Relaxed structures: Fm-3m Pt(111) on Im-3m Ra(111)

7 cells of Pt(111) on 1 of Ra(111), with [3-1-2] along [10-1]; the film is strained by −0.2% and −0.2% in the plane and +0.4% along its normal. The learned potential PET-MAD placed the film on the substrate, for up to three pairs of terminations. DFT then relaxed up to 6 Å on each side of the interface, with the rest of the substrate held and the rest of the film rigid, and the same atoms of each slab alone.

The interface (Pt42Ra8), relaxed in r2SCAN+rVV10:
50
Lattice="7.3496 0 0 -3.6748 6.3649 0 0 0 38.4" pbc="T T F"
Ra 0.019 4.243 7.535
Ra 0.016 0.002 9.169
Ra 3.677 2.121 10.483
Ra -0.001 4.244 12.118
Ra 3.673 6.283 13.232
Ra 3.679 0.124 16.737
Ra 0.003 2.292 16.828
Ra 3.675 4.299 16.938
Pt 0.529 0.712 19.393
Pt 3.116 1.676 19.371
Pt 5.724 2.545 19.394
Pt 1.048 3.498 19.4
Pt -1.088 5.252 19.377
Pt 1.591 6.19 19.385
Pt 3.659 4.378 19.732
Pt 3.665 0.133 21.732
Pt 6.301 1.034 21.753
Pt 1.564 1.966 21.751
Pt 4.198 2.82 21.844
Pt -0.551 3.763 21.752
Pt 2.047 4.69 21.85
Pt -2.604 5.619 21.843
Pt -0.018 2.251 24.047
Pt 2.094 0.448 24.055
Pt 4.715 1.327 24.058
Pt 2.604 3.158 24.085
Pt -2.113 4.068 24.083
Pt 0.491 4.982 24.059
Pt 3.134 5.895 24.083
Pt 0.511 0.735 26.317
Pt 3.136 1.645 26.317
Pt 5.76 2.554 26.317
Pt 1.036 3.463 26.317
Pt 3.661 4.372 26.317
Pt -1.064 5.282 26.317
Pt 1.561 6.191 26.317
Pt 3.661 0.129 28.574
Pt 6.286 1.038 28.574
Pt 1.561 1.947 28.574
Pt 4.186 2.857 28.574
Pt -0.538 3.766 28.574
Pt 2.086 4.675 28.574
Pt -2.638 5.584 28.574
Pt 2.083 0.432 30.871
Pt 4.708 1.341 30.871
Pt -0.017 2.251 30.871
Pt 2.608 3.16 30.871
Pt -2.117 4.069 30.871
Pt 0.508 4.978 30.871
Pt 3.133 5.888 30.871

The strained slab of Fm-3m Pt(111) alone (Pt42), relaxed in r2SCAN+rVV10:
42
Lattice="7.3496 0 0 -3.6748 6.3649 0 0 0 25.6" pbc="T T F"
Pt 0.528 0.737 7.119
Pt 3.153 1.646 7.119
Pt 5.778 2.555 7.119
Pt 1.053 3.465 7.119
Pt 3.678 4.374 7.119
Pt -1.047 5.283 7.119
Pt 1.578 6.192 7.119
Pt 3.68 0.128 9.415
Pt 6.304 1.037 9.415
Pt 1.58 1.946 9.415
Pt 4.205 2.856 9.415
Pt -0.52 3.765 9.415
Pt 2.105 4.674 9.415
Pt -2.62 5.583 9.415
Pt 2.105 0.431 11.672
Pt 4.73 1.341 11.672
Pt 0.005 2.25 11.672
Pt 2.63 3.159 11.672
Pt -2.094 4.068 11.672
Pt 0.53 4.978 11.672
Pt 3.155 5.887 11.672
Pt 0.534 0.735 13.928
Pt 3.159 1.644 13.928
Pt 5.783 2.554 13.928
Pt 1.059 3.463 13.928
Pt 3.683 4.372 13.928
Pt -1.041 5.281 13.928
Pt 1.584 6.191 13.928
Pt 3.684 0.128 16.185
Pt 6.309 1.038 16.185
Pt 1.584 1.947 16.185
Pt 4.209 2.856 16.185
Pt -0.515 3.765 16.185
Pt 2.109 4.675 16.185
Pt -2.615 5.584 16.185
Pt 2.106 0.432 18.481
Pt 4.731 1.341 18.481
Pt 0.006 2.25 18.481
Pt 2.631 3.159 18.481
Pt -2.094 4.069 18.481
Pt 0.531 4.978 18.481
Pt 3.156 5.887 18.481
